Crystal record: ZnGa2Po4 (Aem2)

This crystal was modelled from ZnGa2Po4 (I-4; itself a constructed crystal) by rearranging the Zn and Ga atoms into a pattern of space group Aem2.

Structure relaxed by PBEsol in the program VASP. Also run on that structure: the hybrid HSE06 (VASP). Relaxed separately: the machine-learned potential PET-MAD-S 1.6.

Computing times, on virtual CPUs of a shared Intel Xeon server
Method | k-points | One run
PBEsol (VASP) | 4×4×3 | 3.5 min on 8 CPUs
r2SCAN (VASP) | 4×4×3 | 8.4 min on 12 CPUs
HSE06 (VASP) | 2×2×2 | 8.2 min on 16 CPUs
PET-MAD-S 1.6 | n/a | under 1 s on 1 CPU
One run is the wall time to compute the 14-atom cell from scratch, at fixed geometry with those k-points, plus any analysis of its bands, orbitals and charges, which differs between methods.

Spin-orbit coupling splits the 6p bands of Po by 2 eV or more, so the gaps, masses and densities of states of a method without it are rough.

The crystal is orthorhombic (Aem2). Its primitive cell in extended XYZ format, in Å:
14
Lattice="-3.0485 3.0485 6.0688 3.0485 -3.0485 6.0688 6.1182 6.1182 0" pbc="T T T"
Zn 0 0 12.097
Zn 0 0 6.028
Ga 3.059 3.059 6.112
Ga 3.059 3.059 0.043
Ga 3.058 0.01 3.039
Ga 3.06 6.108 3.039
Po -1.399 1.65 4.399
Po 4.765 1.717 4.408
Po 1.675 1.363 7.731
Po 4.755 4.443 1.662
Po 1.353 4.401 4.408
Po 7.517 4.469 4.399
Po 1.363 1.675 1.662
Po 4.443 4.755 7.731

Zn has 4 Po at 2.71 to 2.75 Å; Ga has 4 Po at 2.71 to 2.77 Å.

Method | Band gap (eV) | Formation energy (eV/atom) | Volume per atom (Å³) | Bulk modulus (GPa)
PBEsol | 0.00 | −0.133 | 32.34 | n/a
HSE06 | 0.63 | n/a | n/a | n/a
PET-MAD-S 1.6 | n/a | −0.258 | 33.06 | 31

It has no band gap in PBEsol.

At 0 K, PET-MAD-S 1.6 finds no imaginary vibration at the zone centre. In PBEsol another ordering, of space group C2, lies 6 meV/atom lower.